Relaxed structures from a DFT study of the gas-phase protolysis Ru(EtCp)(dmpd) + N2H4 → Ru(NH2NH)(dmpd) + EtCpH; EtCpH: 1-ethylcyclopentadiene, dmpd: 2,4-dimethylpentadienyl

They can include metastable forms and fragments. Learned potentials proposed many of the starting structures.

A free molecule (7 C, 14 H, 2 N and 1 Ru atoms, singlet), relaxed in ωB97X-D3(BJ):
24
pbc="F F F"
Ru -0.13 -0.033 -0.78
C -1.245 -1.627 0.066
H -0.583 -2.446 0.35
H -2.167 -1.964 -0.423
C -1.386 -0.45 0.862
C -2.749 0.194 1.011
H -3.393 -0.066 0.157
H -2.684 1.291 1.074
H -3.245 -0.173 1.925
C -0.266 0.29 1.387
H -0.511 1.228 1.896
C 1.081 0.135 0.984
C 1.449 -0.98 0.135
H 1.248 -2.009 0.449
H 2.438 -0.881 -0.336
C 2.071 1.234 1.293
H 2.739 1.402 0.434
H 1.57 2.184 1.532
H 2.705 0.951 2.151
N -0.272 -0.118 -2.722
H -0.027 -0.89 -3.334
N 0.852 0.736 -2.493
H 0.743 1.652 -2.91
H 1.761 0.341 -2.709

The products' complex (14 C, 24 H, 2 N and 1 Ru atoms, singlet), relaxed in ωB97X-D3(BJ):
41
pbc="F F F"
Ru 0.355 -0.982 0.396
C 2.224 -2.029 0.526
H 2.148 -3.002 1.014
H 2.901 -2.05 -0.342
C 2.304 -0.836 1.326
C 3.326 0.239 1.043
H 2.98 1.23 1.373
H 4.276 0.012 1.556
H 3.541 0.29 -0.035
C 1.34 -0.619 2.346
H 1.407 0.332 2.886
C 0.116 -1.35 2.527
C -0.231 -2.518 1.784
H -1.282 -2.816 1.868
H 0.45 -3.358 1.662
C -0.899 -0.735 3.467
H -0.682 -1.073 4.494
H -0.878 0.365 3.465
H -1.918 -1.066 3.226
C -0.974 3.08 -3.324
H 0.099 2.827 -3.316
H -1.228 3.43 -4.336
H -1.121 3.921 -2.628
C -1.83 1.881 -2.925
H -1.703 1.064 -3.659
H -2.9 2.15 -2.984
C -1.555 1.338 -1.549
C -0.673 1.783 -0.629
H -0.006 2.642 -0.748
C -0.703 0.926 0.582
H -0.469 1.357 1.557
C -1.652 -0.105 0.352
H -2.259 -0.549 1.142
C -2.294 0.133 -1.004
H -3.368 0.367 -0.889
N 0.808 -0.621 -1.558
H 1.744 -0.806 -1.902
H 0.364 0.174 -2.008
N -0.065 -1.734 -1.472
H 0.517 -2.558 -1.605
H -2.212 -0.735 -1.68
